Relaxed crystal structures

Pd2SBr2 (I41/amd), relaxed in r2SCAN+rVV10:
{"group": "I4_1/amd", "origin": 2, "cell": {"a": 6.989, "c": 11.719}, "sites": [["Pd", "8c", 0, 0, 0], ["S", "4a", 0, 0.75, 0.125], ["Br", "8e", 0, 0.25, 0.1502]]}

K3SBr (Pm-3m), relaxed in r2SCAN+rVV10:
{"group": "Pm-3m", "cell": {"a": 5.91}, "sites": [["S", "1a", 0, 0, 0], ["Br", "1b", 0.5, 0.5, 0.5], ["K", "3d", 0.5, 0, 0]]}

Si2SBr2 (Cmcm), relaxed in r2SCAN+rVV10:
{"group": "Cmcm", "cell": {"a": 10.658, "b": 13.324, "c": 3.956}, "sites": [["Si", "8g", 0.1545, 0.0485, 0.25], ["S", "4c", 0, 0.1531, 0.25], ["Br", "8g", 0.3291, 0.1388, 0.25]]}

Na3SBr (Pm-3m), relaxed in r2SCAN:
{"group": "Pm-3m", "cell": {"a": 5.217}, "sites": [["S", "1a", 0, 0, 0], ["Br", "1b", 0.5, 0.5, 0.5], ["Na", "3d", 0.5, 0, 0]]}

Sn2SBr2 (P-3m1), relaxed in r2SCAN+rVV10:
{"group": "P-3m1", "cell": {"a": 4.187, "c": 9.791}, "sites": [["S", "1a", 0, 0, 0], ["Sn", "2d", "1/3", "2/3", 0.1679], ["Br", "2d", "1/3", "2/3", 0.6544]]}

Mg2SBr2 (P-3m1), relaxed in r2SCAN+rVV10:
{"group": "P-3m1", "cell": {"a": 3.749, "c": 9.311}, "sites": [["S", "1a", 0, 0, 0], ["Mg", "2d", "1/3", "2/3", 0.1596], ["Br", "2d", "1/3", "2/3", 0.6768]]}

Na5S2Br (P3m1), relaxed in r2SCAN+rVV10:
{"group": "P3m1", "cell": {"a": 4.594, "c": 11.356}, "sites": [["S", "1a", 0, 0, 0], ["S", "1b", "1/3", "2/3", 0.3334], ["Br", "1c", "2/3", "1/3", 0.6818], ["Na", "1b", "1/3", "2/3", 0.094], ["Na", "1a", 0, 0, 0.2595], ["Na", "1c", "2/3", "1/3", 0.4243], ["Na", "1a", 0, 0, 0.7533], ["Na", "1c", "2/3", "1/3", 0.9384]]}
